Relaxed structures from a DFT study of interstitial H near the interface of SiO2 on Si(110)

They can include metastable forms and reference structures, such as a clean host or a free molecule. Learned potentials proposed many of the starting structures, and made any amorphous part.

A periodic cell (H7O73Si152, net moment 1 μB), relaxed in r2SCAN:
232
Lattice="10.8886 0 0 0 11.5491 0 -0.1241 0.8352 31.0585" pbc="T T T"
H 9.482 4.686 0.023
Si 8.406 5.635 0.455
Si 1.512 0.321 0.614
Si 7.925 2.118 0.641
Si 1.518 4.096 0.553
Si 2.844 6.045 0.694
Si 1.429 7.904 0.676
Si 2.732 9.866 0.708
Si 6.636 0.162 0.815
Si 2.912 2.204 0.785
Si 6.731 7.974 0.831
Si 8.099 9.88 0.777
Si 6.681 4.104 0.857
Si 9.504 2.216 2.442
Si 0.014 0.309 2.487
Si 0.021 4.141 2.456
Si 9.515 6.085 2.522
Si 0.005 7.98 2.567
Si 9.541 9.919 2.619
Si 4.069 6.04 2.699
Si 5.408 7.97 2.75
Si 4.009 9.87 2.688
Si 5.361 0.235 2.751
Si 4.077 2.206 2.792
Si 5.414 4.132 2.785
Si 1.304 0.283 4.497
Si 8.187 2.203 4.454
Si 1.296 4.124 4.478
Si 8.183 6.065 4.497
Si 1.308 7.972 4.542
Si 6.821 0.277 4.574
Si 2.651 2.205 4.616
Si 6.842 4.133 4.606
Si 2.656 6.047 4.561
Si 6.822 7.984 4.602
Si 2.652 9.897 4.58
Si 8.182 9.907 4.556
Si -0.026 0.281 6.449
Si 9.504 2.202 6.419
Si 10.855 4.132 6.428
Si 9.504 6.058 6.448
Si 5.429 0.285 6.479
Si 4.061 2.209 6.498
Si 5.434 4.131 6.493
Si 4.06 6.052 6.462
Si 5.42 7.983 6.493
Si 10.86 7.978 6.478
Si 4.056 9.911 6.478
Si 9.51 9.905 6.489
Si 1.343 0.285 8.378
Si 6.777 0.284 8.403
Si 2.702 2.211 8.41
Si 8.139 2.208 8.353
Si 1.338 4.134 8.358
Si 6.779 4.133 8.414
Si 2.705 6.056 8.387
Si 8.134 6.061 8.372
Si 1.348 7.982 8.394
Si 6.772 7.984 8.419
Si 2.705 9.91 8.409
Si 8.135 9.907 8.4
Si -0.024 0.284 10.302
Si 5.416 0.285 10.325
Si 4.055 2.211 10.333
Si 9.503 2.209 10.276
Si -0.029 4.14 10.281
Si 5.417 4.136 10.333
Si 4.06 6.062 10.315
Si 9.501 6.066 10.288
Si -0.017 7.985 10.32
Si 5.419 7.988 10.349
Si 4.057 9.91 10.343
Si 9.508 9.906 10.312
Si 2.677 2.212 12.239
Si 8.139 2.209 12.199
Si 1.328 4.146 12.21
Si 6.785 4.14 12.245
Si 2.696 6.067 12.231
Si 8.143 6.069 12.213
Si 8.156 9.91 12.237
Si 1.327 11.829 12.238
Si 6.786 11.825 12.235
Si 1.334 7.991 12.261
Si 6.783 7.998 12.277
Si 2.696 9.914 12.274
Si 4.066 2.198 14.133
Si 9.516 2.208 14.1
Si -0.03 4.139 14.131
Si 4.08 6.084 14.136
Si 9.497 6.076 14.131
Si 5.415 11.837 14.15
Si 5.408 4.128 14.159
Si -0.023 7.992 14.198
Si 5.413 8.011 14.211
Si 4.034 9.92 14.226
Si 9.495 9.907 14.175
Si -0.026 11.832 14.168
Si 8.203 2.217 16.03
Si 1.453 4.123 15.961
Si 2.711 6.082 16.031
Si 8.067 6.07 15.995
Si 2.766 2.181 16.075
Si 6.777 4.112 16.068
Si 8.074 9.924 16.058
Si 1.318 11.866 16.111
Si 6.778 11.872 16.062
Si 1.298 7.985 16.164
Si 6.7 8.008 16.195
Si 2.666 9.917 16.181
Si 9.494 5.959 17.815
Si 9.625 2.346 17.93
Si 0.164 4.21 17.859
Si 4.112 2.201 18.022
Si 5.446 4.132 18.026
Si 4.021 6.007 17.97
Si 10.677 7.981 18.013
Si 9.412 9.979 17.962
Si -0.056 11.839 18.047
Si 5.453 11.819 18.006
Si 5.274 7.962 18.158
Si 3.984 9.998 18.168
O 8.573 2.779 19.13
O 8.582 5.537 19.133
H 3.206 2.204 19.211
O 0.988 4.356 19.297
O 3.072 5.98 19.315
O 6.429 11.734 19.332
O 6.36 4.158 19.409
O 8.526 10.102 19.355
O 0.85 11.629 19.408
O 6.078 7.691 19.592
O 3.123 10.311 19.555
Si 7.949 4.16 19.714
Si 1.888 5.354 20.21
Si 0.27 7.945 20.3
Si 7.428 10.867 20.257
Si 1.759 10.684 20.364
O 1.014 6.581 20.797
O 1.054 9.287 20.766
H 9.831 7.975 20.941
Si 6.093 8.21 21.117
O 6.647 9.73 21.103
O 8.304 4.137 21.266
O 8.094 11.906 21.3
O 2.499 4.532 21.446
O 1.945 11.487 21.744
O 4.612 8.249 21.788
O 6.968 7.226 22.083
O 4.957 4.008 22.343
O 3.102 2.124 22.363
Si 3.362 3.713 22.508
Si 8.741 4.629 22.72
Si 7.707 0.861 22.789
O 6.614 2.043 22.778
O 9.192 6.194 22.778
Si 2.087 1.009 22.945
O 9.982 3.758 23.249
Si 8.099 7.297 23.258
O 0.717 1.725 23.434
Si 6.092 3.447 23.371
Si 4.435 8.365 23.397
O 8.409 8.892 23.432
O 9.04 1.311 23.556
O 7.379 4.407 23.59
O 7.022 11.197 23.575
O 3.19 9.302 23.779
Si 10.217 2.325 23.97
O 2.939 4.085 24.037
O 4.115 6.886 23.998
O 5.811 8.956 24.032
Si 7.224 9.738 24.191
O 2.693 11.807 24.25
H 0.359 9.255 24.635
O 0.779 10.117 24.629
O 5.351 3.312 24.816
O 7.825 6.865 24.815
Si 2.38 10.301 24.765
Si 3.896 3.823 25.327
Si 3.585 6.717 25.525
O 10.116 2.566 25.578
O 1.977 6.969 25.604
O 7.594 9.939 25.752
O 10.266 7.208 25.942
O 9.081 4.924 26.143
O 3.982 5.253 26.093
Si 8.789 6.513 26.07
H 6.674 0.718 26.297
O 3.268 2.683 26.266
O 2.86 10.072 26.301
O 4.324 7.872 26.366
Si 0.801 7.048 26.709
Si 9.468 3.473 26.752
Si 6.774 10.894 26.79
O 5.315 10.271 26.989
Si 4.052 9.3 27.077
O 8.123 2.857 27.427
O 8.047 7.08 27.385
O 1.4 1.3 27.57
O 0.878 5.757 27.648
Si 2.675 2.28 27.701
O 1.052 8.301 27.686
O 10.494 3.587 28.004
O 7.5 10.87 28.235
O 9.888 12.03 28.343
O 2.207 3.634 28.461
O 9.718 9.426 28.466
O 3.783 1.504 28.593
Si 0.826 4.463 28.591
O 3.827 8.922 28.641
Si 7.319 6.614 28.742
O 5.76 7.058 28.747
Si 0.565 12.125 28.746
Si 7.469 3.406 28.806
O 7.47 5.015 28.802
Si 0.385 9.181 28.848
O 5.931 2.93 28.882
O 1.136 10.616 28.928
Si 8.96 10.8 28.87
Si 4.705 7.947 29.599
Si 4.819 2.088 29.688
O 8.046 7.27 30.047
O 8.306 2.895 30.108
O 0.625 4.865 30.139
O 0.7 1.34 30.171
O 0.474 8.507 30.314
O 3.695 6.98 30.413
O 5.546 0.904 30.517
O 8.895 10.868 30.481
O 5.562 8.861 30.623
H 3.56 10.691 30.631
O 3.995 3.034 30.707
H 5.608 5.051 30.779

A periodic cell (H7O73Si152, charge +1), relaxed in r2SCAN:
232
Lattice="10.8886 0 0 0 11.5491 0 -0.1241 0.8352 31.0585" pbc="T T T"
Si 8.497 5.455 0.435
Si 1.521 4.08 0.542
Si 1.51 0.322 0.592
Si 1.425 7.896 0.646
Si 7.952 2.077 0.65
Si 2.834 6.033 0.687
Si 2.72 9.862 0.683
Si 6.601 0.16 0.835
Si 2.919 2.193 0.781
Si 6.543 8.305 0.804
Si 8.174 9.946 0.756
Si 6.679 4.044 0.869
Si 0.034 0.3 2.481
Si 9.512 2.193 2.456
Si 0.028 4.12 2.452
Si 9.515 6.07 2.497
Si 0.018 7.957 2.546
Si 9.568 9.904 2.627
Si 4.049 6.006 2.688
Si 3.981 9.877 2.675
Si 5.348 0.227 2.774
Si 4.064 2.197 2.797
Si 5.418 4.111 2.794
Si 5.373 7.949 2.77
Si 1.31 0.268 4.497
Si 8.189 2.189 4.461
Si 1.293 4.112 4.481
Si 8.186 6.044 4.479
Si 1.302 7.951 4.539
Si 8.184 9.9 4.549
Si 6.822 0.266 4.583
Si 2.649 2.192 4.623
Si 6.842 4.117 4.614
Si 2.659 6.032 4.569
Si 6.835 7.972 4.592
Si 2.648 9.873 4.587
Si -0.023 0.265 6.45
Si 9.508 2.188 6.423
Si 10.855 4.121 6.432
Si 9.502 6.046 6.44
Si 5.428 0.273 6.486
Si 4.062 2.198 6.503
Si 5.436 4.118 6.501
Si 4.064 6.039 6.468
Si 5.423 7.97 6.486
Si 10.86 7.962 6.479
Si 4.059 9.896 6.48
Si 9.513 9.891 6.487
Si 1.346 0.273 8.38
Si 6.779 0.273 8.409
Si 2.703 2.2 8.415
Si 8.143 2.196 8.358
Si 1.34 4.124 8.361
Si 6.783 4.121 8.419
Si 2.708 6.046 8.392
Si 8.136 6.049 8.367
Si 1.349 7.97 8.396
Si 6.776 7.972 8.416
Si 2.707 9.897 8.412
Si 8.136 9.896 8.399
Si 4.057 2.201 10.337
Si 9.507 2.2 10.282
Si -0.027 4.131 10.284
Si 5.42 4.126 10.338
Si 4.063 6.052 10.319
Si 9.504 6.057 10.285
Si -0.015 7.976 10.322
Si 5.422 7.979 10.348
Si 4.06 9.9 10.346
Si 9.511 9.897 10.311
Si -0.022 11.823 10.304
Si 5.418 11.825 10.33
Si 2.679 2.205 12.243
Si 8.142 2.201 12.206
Si 1.331 4.139 12.212
Si 6.789 4.132 12.249
Si 2.699 6.06 12.234
Si 8.146 6.062 12.211
Si 8.159 9.903 12.238
Si 1.33 11.822 12.241
Si 6.79 11.818 12.239
Si 1.337 7.984 12.263
Si 6.787 7.991 12.277
Si 2.699 9.907 12.276
Si 4.069 2.193 14.136
Si 9.52 2.203 14.109
Si -0.027 4.134 14.133
Si 4.084 6.08 14.138
Si 9.501 6.071 14.127
Si 5.411 4.124 14.163
Si -0.02 7.987 14.199
Si 5.416 8.006 14.213
Si 4.038 9.915 14.229
Si 9.499 9.902 14.175
Si -0.023 11.826 14.172
Si 5.418 11.832 14.153
Si 8.203 2.215 16.038
Si 1.46 4.12 15.962
Si 2.717 6.08 16.033
Si 8.069 6.069 15.989
Si 2.77 2.178 16.079
Si 6.78 4.111 16.073
Si 8.076 9.921 16.057
Si 1.322 11.863 16.115
Si 6.779 11.868 16.066
Si 1.304 7.983 16.164
Si 6.704 8.005 16.197
Si 2.671 9.914 16.184
Si 9.5 5.964 17.806
Si 9.627 2.35 17.939
Si 0.166 4.212 17.857
Si 4.117 2.199 18.027
Si 5.45 4.13 18.034
Si 4.026 6.007 17.976
Si 10.683 7.983 18.011
Si 9.416 9.979 17.959
Si -0.056 11.841 18.049
Si 5.454 11.815 18.014
Si 5.283 7.958 18.168
Si 3.986 9.993 18.176
O 8.586 2.79 19.146
O 8.578 5.548 19.117
H 3.205 2.202 19.211
O 0.988 4.36 19.295
O 3.07 5.988 19.314
O 6.432 11.729 19.338
O 6.367 4.158 19.415
O 8.528 10.098 19.351
O 0.85 11.629 19.409
O 6.09 7.69 19.602
O 3.119 10.304 19.557
Si 7.957 4.174 19.716
Si 1.886 5.36 20.208
Si 0.268 7.947 20.301
Si 7.437 10.865 20.258
Si 1.756 10.683 20.367
O 1.012 6.584 20.8
O 1.046 9.291 20.777
H 9.826 7.972 20.938
Si 6.097 8.214 21.126
O 6.664 9.729 21.116
O 8.321 4.183 21.267
O 8.109 11.905 21.297
O 2.498 4.536 21.442
O 1.943 11.491 21.746
O 4.607 8.269 21.778
O 6.949 7.235 22.121
O 4.961 4.022 22.335
O 3.113 2.129 22.358
Si 3.368 3.719 22.498
Si 8.748 4.657 22.728
Si 7.717 0.877 22.776
O 6.63 2.065 22.752
O 9.183 6.223 22.83
Si 2.091 1.02 22.938
O 9.989 3.783 23.254
Si 8.072 7.31 23.304
O 0.726 1.744 23.432
Si 6.101 3.461 23.355
Si 4.416 8.383 23.382
O 9.047 1.33 23.547
O 8.384 8.904 23.474
O 7.382 4.424 23.592
O 7.022 11.227 23.578
O 3.152 9.297 23.759
Si 10.223 2.343 23.96
O 2.946 4.09 24.03
O 4.113 6.9 23.985
O 5.773 9.001 24.038
Si 7.194 9.769 24.199
O 2.694 11.817 24.248
H 0.369 9.279 24.417
O 0.764 10.118 24.658
Si 2.367 10.311 24.748
O 5.365 3.319 24.803
O 7.792 6.884 24.868
Si 3.912 3.831 25.311
Si 3.585 6.721 25.507
O 10.117 2.579 25.573
O 1.977 6.975 25.597
O 7.539 9.973 25.769
O 10.255 7.201 25.943
O 3.99 5.261 26.082
Si 8.779 6.521 26.101
O 9.057 4.93 26.167
H 6.549 0.735 26.298
O 3.298 2.689 26.26
O 2.865 10.086 26.284
O 4.324 7.874 26.356
Si 9.472 3.479 26.748
Si 0.796 7.059 26.694
Si 6.719 10.922 26.805
Si 4.025 9.291 27.071
O 5.299 10.248 27.101
O 8.133 2.86 27.441
O 8.093 7.08 27.463
O 1.426 1.307 27.553
Si 2.697 2.29 27.686
O 0.892 5.778 27.654
O 1.026 8.321 27.668
O 10.507 3.594 27.995
O 7.495 10.954 28.229
O 9.908 12.064 28.297
O 2.225 3.641 28.452
O 9.693 9.458 28.474
O 3.794 1.507 28.592
Si 0.843 4.469 28.572
O 3.748 8.868 28.626
Si 0.581 12.141 28.72
Si 7.485 3.4 28.818
Si 7.325 6.614 28.793
O 5.772 7.072 28.759
Si 0.367 9.197 28.829
Si 8.964 10.859 28.828
O 5.948 2.927 28.902
O 7.486 5.014 28.862
O 1.128 10.626 28.924
Si 4.67 7.936 29.567
Si 4.826 2.084 29.686
O 8.319 2.867 30.12
O 0.638 4.858 30.129
O 0.701 1.35 30.153
O 7.976 7.244 30.175
O 0.455 8.511 30.295
O 3.734 6.961 30.443
O 8.911 10.961 30.45
O 5.543 0.89 30.524
O 5.526 8.926 30.553
H 3.555 10.69 30.612
O 4.01 3.028 30.716
H 5.635 5.022 30.774
H 9.423 5.375 30.989

A periodic cell (H7O73Si152, net moment 1 μB), relaxed in r2SCAN:
232
Lattice="10.8886 0 0 0 11.5491 0 -0.1241 0.8352 31.0585" pbc="T T T"
Si 8.127 6.106 0.39
Si 1.53 0.329 0.61
Si 7.954 2.168 0.602
Si 1.497 4.108 0.557
H 9.617 5.965 0.556
Si 2.831 6.059 0.703
Si 1.409 7.908 0.697
Si 2.731 9.863 0.725
Si 6.638 0.229 0.832
Si 2.923 2.23 0.775
Si 6.814 4.195 0.846
Si 6.779 7.997 0.82
Si 8.077 9.944 0.787
Si 9.513 2.195 2.437
Si 0.039 0.303 2.495
Si 0.034 4.112 2.488
Si -0.01 7.981 2.597
Si 9.537 9.929 2.624
Si 4.097 6.051 2.688
Si 5.441 7.984 2.734
Si 4.038 9.881 2.691
Si 5.371 0.267 2.771
Si 4.104 2.246 2.781
Si 5.475 4.162 2.756
Si 9.577 6.042 2.765
Si 1.334 0.294 4.501
Si 8.199 2.204 4.459
Si 1.318 4.133 4.503
Si 6.827 0.285 4.594
Si 2.682 2.222 4.618
Si 6.842 4.124 4.628
Si 2.68 6.057 4.556
Si 8.171 6.055 4.632
Si 1.329 7.986 4.551
Si 6.829 7.993 4.614
Si 2.68 9.909 4.586
Si 8.191 9.917 4.568
Si 9.52 2.206 6.424
Si -0.005 0.288 6.451
Si 5.441 0.29 6.499
Si 4.069 2.21 6.515
Si -0.018 4.136 6.451
Si 5.436 4.131 6.511
Si 4.07 6.058 6.469
Si 9.527 6.064 6.537
Si -0.01 7.986 6.492
Si 5.43 7.99 6.506
Si 4.069 9.917 6.493
Si 9.526 9.914 6.496
Si 1.351 0.288 8.389
Si 6.791 0.288 8.418
Si 2.709 2.212 8.425
Si 8.152 2.212 8.358
Si 1.35 4.136 8.378
Si 6.79 4.135 8.428
Si 2.715 6.061 8.395
Si 8.142 6.066 8.432
Si 1.359 7.989 8.41
Si 6.783 7.99 8.433
Si 2.716 9.916 8.422
Si 8.149 9.912 8.409
Si -0.018 0.287 10.31
Si 5.426 0.288 10.336
Si 4.064 2.212 10.345
Si 9.512 2.213 10.282
Si -0.02 4.143 10.298
Si 5.424 4.138 10.343
Si 4.069 6.066 10.322
Si 9.512 6.069 10.333
Si -0.008 7.989 10.335
Si 9.516 9.909 10.324
Si 5.427 7.993 10.358
Si 4.066 9.914 10.355
Si 2.684 2.213 12.249
Si 8.143 2.212 12.201
Si 1.337 4.148 12.223
Si 2.704 6.069 12.237
Si 8.147 6.071 12.245
Si 8.161 9.912 12.247
Si 1.333 11.831 12.245
Si 6.793 11.827 12.244
Si 6.79 4.142 12.256
Si 1.341 7.993 12.274
Si 6.788 8 12.286
Si 2.702 9.917 12.281
Si 4.069 2.199 14.143
Si 9.521 2.21 14.098
Si -0.027 4.14 14.14
Si 4.083 6.085 14.144
Si 5.41 4.129 14.167
Si 9.501 6.076 14.157
Si -0.021 7.993 14.207
Si 5.416 8.011 14.214
Si 4.038 9.921 14.231
Si 9.499 9.908 14.183
Si -0.025 11.833 14.171
Si 5.42 11.839 14.156
Si 8.21 2.217 16.024
Si 1.451 4.121 15.973
Si 2.706 6.081 16.033
Si 8.069 6.067 16.018
Si 2.764 2.181 16.08
Si 6.781 4.11 16.074
Si 8.077 9.924 16.064
Si 1.316 11.866 16.113
Si 6.784 11.874 16.063
Si 1.296 7.986 16.172
Si 6.704 8.007 16.192
Si 2.662 9.919 16.178
Si 9.493 5.95 17.841
Si 9.63 2.34 17.924
Si 0.169 4.207 17.877
Si 4.108 2.202 18.025
Si 5.441 4.131 18.026
Si 4.016 6.007 17.968
Si 10.672 7.978 18.021
Si 9.409 9.978 17.972
Si -0.053 11.834 18.049
Si 5.453 11.825 18.001
Si 5.264 7.966 18.134
Si 3.985 10.003 18.153
O 8.548 2.76 19.1
H 3.206 2.2 19.215
O 8.588 5.517 19.162
O 0.998 4.349 19.314
O 3.075 5.982 19.318
O 6.427 11.744 19.327
O 6.35 4.157 19.411
O 8.522 10.109 19.363
O 0.858 11.627 19.408
O 3.131 10.304 19.544
O 6.064 7.704 19.567
Si 7.939 4.134 19.713
Si 1.895 5.358 20.221
Si 0.274 7.948 20.304
Si 7.417 10.875 20.258
Si 1.771 10.679 20.359
O 1.015 6.584 20.8
O 1.065 9.286 20.766
H 9.836 7.988 20.946
Si 6.079 8.214 21.094
O 6.621 9.738 21.091
O 8.294 4.057 21.262
O 8.076 11.912 21.306
O 2.511 4.556 21.466
O 1.973 11.478 21.737
O 4.607 8.233 21.786
O 6.981 7.219 22.015
O 3.096 2.133 22.341
O 4.961 4.005 22.369
Si 3.364 3.716 22.522
Si 8.746 4.594 22.697
O 9.199 6.159 22.687
Si 7.693 0.846 22.803
O 6.58 2.009 22.821
Si 2.096 1.009 22.929
O 9.995 3.745 23.241
Si 8.122 7.276 23.173
O 0.71 1.7 23.403
Si 6.09 3.433 23.396
Si 4.439 8.353 23.397
O 8.43 8.869 23.385
O 9.026 1.31 23.561
O 7.394 4.375 23.585
O 7.034 11.159 23.576
O 3.225 9.325 23.789
Si 10.222 2.308 23.958
O 4.075 6.884 23.997
O 5.838 8.904 24.016
O 2.935 4.058 24.057
Si 7.247 9.694 24.174
O 2.709 11.83 24.243
H 0.384 9.268 24.602
O 0.798 10.133 24.596
O 7.839 6.815 24.709
O 5.353 3.326 24.846
Si 2.396 10.325 24.759
Si 3.893 3.827 25.353
Si 3.545 6.721 25.525
O 10.15 2.547 25.567
O 1.933 6.947 25.608
O 7.619 9.888 25.737
Si 8.753 6.469 25.997
O 10.224 7.188 25.955
O 9.067 4.885 26.098
O 3.964 5.266 26.101
H 6.716 12.23 26.243
O 3.275 2.704 26.321
O 2.85 10.108 26.304
O 4.272 7.888 26.357
Si 9.465 3.445 26.726
Si 0.762 7.046 26.719
Si 6.794 10.864 26.757
O 5.323 10.262 26.941
Si 4.04 9.32 27.069
O 7.886 7.027 27.226
O 8.128 2.789 27.378
O 1.363 1.327 27.572
Si 2.639 2.3 27.737
O 0.843 5.781 27.695
O 1.028 8.319 27.668
O 10.459 3.599 28
O 7.493 10.858 28.216
O 9.871 12.032 28.346
O 2.16 3.65 28.502
O 9.707 9.427 28.49
Si 0.774 4.475 28.619
O 7.319 4.941 28.632
Si 7.19 6.537 28.584
O 3.829 8.967 28.641
O 3.707 1.494 28.654
Si 7.435 3.347 28.735
O 5.648 7.014 28.687
Si 0.547 12.133 28.749
O 5.926 2.801 28.837
Si 0.381 9.191 28.848
O 1.129 10.627 28.92
Si 8.944 10.803 28.874
Si 4.687 7.96 29.589
Si 4.79 2.068 29.706
O 8.024 7.162 29.804
O 8.303 2.938 30.058
O 0.688 1.339 30.18
O 0.538 4.865 30.174
O 0.492 8.518 30.314
O 3.658 7.021 30.413
O 8.87 10.898 30.482
O 5.492 0.903 30.581
O 5.6 8.832 30.599
H 3.546 10.644 30.639
O 4.017 3.087 30.702
H 5.697 5.118 30.796

A periodic cell (H7O73Si152, net moment 1 μB), relaxed in r2SCAN:
232
Lattice="10.8886 0 0 0 11.5491 0 -0.1241 0.8352 31.0585" pbc="T T T"
Si 1.525 4.086 0.539
Si 1.497 0.306 0.615
Si 7.924 2.157 0.625
Si 7.952 6.07 0.638
Si 1.541 7.858 0.62
Si 2.927 5.996 0.68
Si 2.743 9.873 0.705
Si 6.615 0.214 0.829
Si 2.903 2.19 0.776
Si 6.662 4.126 0.838
Si 8.058 9.943 0.825
Si 6.694 8.035 0.854
H 10.251 8.255 0.908
Si 9.498 2.2 2.433
Si 0.027 4.113 2.434
Si 10.806 7.973 2.38
Si 0.008 0.301 2.496
Si 9.499 6.018 2.45
Si 4.094 6.03 2.708
Si 4 9.882 2.696
Si 9.499 9.949 2.665
Si 5.345 0.251 2.766
Si 4.051 2.205 2.796
Si 5.413 4.108 2.788
Si 5.392 7.993 2.775
Si 1.29 0.285 4.507
Si 8.188 2.194 4.455
Si 1.283 4.129 4.472
Si 8.19 6.042 4.466
Si 2.641 6.051 4.54
Si 1.287 7.976 4.505
Si 6.806 0.281 4.586
Si 2.632 2.209 4.621
Si 6.842 4.118 4.605
Si 6.828 7.97 4.605
Si 2.63 9.898 4.573
Si 8.163 9.911 4.598
Si 9.499 2.196 6.422
Si 10.847 4.128 6.426
Si 9.495 6.052 6.433
Si 5.412 0.281 6.484
Si 10.855 0.275 6.459
Si 4.049 2.208 6.498
Si 5.424 4.128 6.487
Si 4.043 6.049 6.451
Si 5.417 7.97 6.49
Si 10.852 7.971 6.456
Si 4.047 9.898 6.468
Si 9.505 9.9 6.511
Si 1.342 0.275 8.38
Si 6.767 0.275 8.405
Si 2.695 2.204 8.413
Si 8.129 2.2 8.352
Si 1.331 4.126 8.356
Si 6.77 4.127 8.409
Si 2.698 6.048 8.383
Si 8.127 6.054 8.361
Si 1.339 7.972 8.382
Si 6.762 7.973 8.422
Si 2.701 9.896 8.404
Si 8.125 9.897 8.413
Si 4.05 2.2 10.334
Si 9.497 2.197 10.274
Si -0.035 4.128 10.279
Si 5.412 4.125 10.332
Si 4.053 6.05 10.313
Si 9.495 6.055 10.281
Si -0.022 7.973 10.314
Si 4.051 9.896 10.342
Si 9.503 9.894 10.319
Si -0.029 11.82 10.303
Si 5.41 11.822 10.328
Si 5.413 7.974 10.352
Si 2.674 2.198 12.24
Si 8.136 2.194 12.2
Si 1.323 4.131 12.209
Si 6.782 4.126 12.244
Si 2.691 6.052 12.23
Si 8.141 6.054 12.21
Si 8.152 9.895 12.243
Si 1.323 11.815 12.239
Si 6.783 11.81 12.237
Si 1.329 7.976 12.258
Si 6.78 7.983 12.279
Si 2.692 9.899 12.272
Si 4.064 2.182 14.135
Si 9.514 2.191 14.102
Si -0.032 4.122 14.132
Si 4.077 6.066 14.135
Si 9.495 6.059 14.129
Si 5.406 4.112 14.159
Si -0.025 7.975 14.196
Si 5.411 7.993 14.213
Si 4.032 9.903 14.225
Si 9.494 9.89 14.177
Si -0.028 11.815 14.171
Si 5.413 11.82 14.153
Si 8.203 2.199 16.033
Si 1.453 4.103 15.964
Si 2.711 6.063 16.031
Si 8.068 6.05 15.995
Si 2.766 2.162 16.078
Si 6.777 4.094 16.068
Si 8.074 9.904 16.059
Si 1.318 11.847 16.114
Si 6.777 11.852 16.065
Si 1.298 7.965 16.163
Si 6.701 7.987 16.195
Si 2.667 9.897 16.181
Si 9.496 5.937 17.816
Si 9.626 2.326 17.935
Si 0.167 4.189 17.864
Si 4.114 2.179 18.025
Si 5.447 4.111 18.027
Si 4.022 5.986 17.971
Si 10.68 7.958 18.013
Si 9.415 9.955 17.96
Si -0.056 11.818 18.049
Si 5.455 11.796 18.013
Si 5.28 7.938 18.16
Si 3.987 9.973 18.168
O 8.575 2.76 19.137
O 8.582 5.517 19.133
H 3.208 2.184 19.213
O 0.993 4.332 19.302
O 3.074 5.96 19.315
O 6.432 11.706 19.338
O 6.361 4.137 19.41
O 8.528 10.072 19.353
O 0.852 11.606 19.409
O 6.086 7.664 19.592
O 3.122 10.28 19.552
Si 7.949 4.141 19.719
Si 1.894 5.333 20.213
Si 0.27 7.92 20.303
Si 7.434 10.837 20.259
Si 1.76 10.657 20.364
O 1.017 6.558 20.8
O 1.05 9.264 20.768
H 9.831 7.944 20.943
Si 6.102 8.18 21.12
O 6.657 9.699 21.108
O 8.303 4.123 21.27
O 8.108 11.87 21.302
O 2.511 4.515 21.45
O 1.957 11.46 21.741
O 4.619 8.225 21.786
O 6.971 7.194 22.091
O 4.969 3.978 22.347
O 3.111 2.101 22.353
Si 3.373 3.689 22.509
Si 8.744 4.597 22.729
Si 7.722 0.828 22.79
O 6.627 2.007 22.767
O 9.19 6.161 22.803
Si 2.103 0.982 22.941
O 9.991 3.724 23.243
Si 8.094 7.265 23.275
O 0.734 1.695 23.434
Si 6.1 3.404 23.371
Si 4.444 8.337 23.394
O 8.414 8.858 23.438
O 9.055 1.28 23.554
O 7.385 4.365 23.602
O 7.04 11.169 23.588
O 3.193 9.265 23.774
Si 10.232 2.293 23.967
O 2.952 4.053 24.04
O 4.139 6.854 23.991
O 5.815 8.937 24.034
Si 7.234 9.708 24.199
O 2.723 11.782 24.241
H 0.365 9.259 24.649
O 0.8 10.114 24.636
O 5.354 3.247 24.812
O 7.812 6.843 24.836
Si 2.404 10.279 24.763
Si 3.912 3.785 25.329
Si 3.617 6.673 25.518
O 10.137 2.533 25.575
O 2.007 6.895 25.594
O 7.615 9.893 25.76
O 10.292 7.14 25.866
O 9.063 4.875 26.111
O 4.032 5.216 26.086
Si 8.812 6.471 26.06
O 3.262 2.673 26.285
O 2.902 10.047 26.292
H 6.726 12.22 26.349
O 4.35 7.83 26.363
Si 9.467 3.438 26.738
Si 0.81 7.032 26.669
Si 6.808 10.837 26.819
O 5.342 10.228 27.004
Si 4.079 9.258 27.073
O 8.137 2.79 27.411
O 8.171 7.04 27.428
O 1.033 8.359 27.548
O 1.363 1.325 27.568
Si 2.645 2.291 27.715
O 0.862 5.807 27.699
O 10.481 3.606 27.993
O 7.524 10.774 28.266
O 9.882 11.985 28.352
O 2.182 3.655 28.468
O 3.73 1.493 28.617
Si 0.798 4.484 28.602
O 3.843 8.862 28.632
O 9.753 9.384 28.598
O 7.386 4.952 28.698
Si 0.559 12.114 28.742
Si 7.452 3.353 28.769
Si 7.438 6.551 28.777
O 5.934 7.153 28.843
Si 0.457 9.165 28.808
O 5.925 2.846 28.853
O 1.169 10.618 28.899
Si 8.973 10.765 28.93
Si 4.772 7.972 29.626
Si 4.796 2.061 29.689
O 8.3 2.91 30.091
O 8.306 6.971 30.093
O 0.683 1.321 30.172
O 0.567 4.861 30.158
O 0.732 8.399 30.198
O 3.812 6.934 30.423
O 5.516 0.893 30.542
O 8.869 10.917 30.53
O 5.507 8.984 30.649
H 3.56 10.736 30.62
O 3.993 3.032 30.705
H 5.572 5.002 30.772
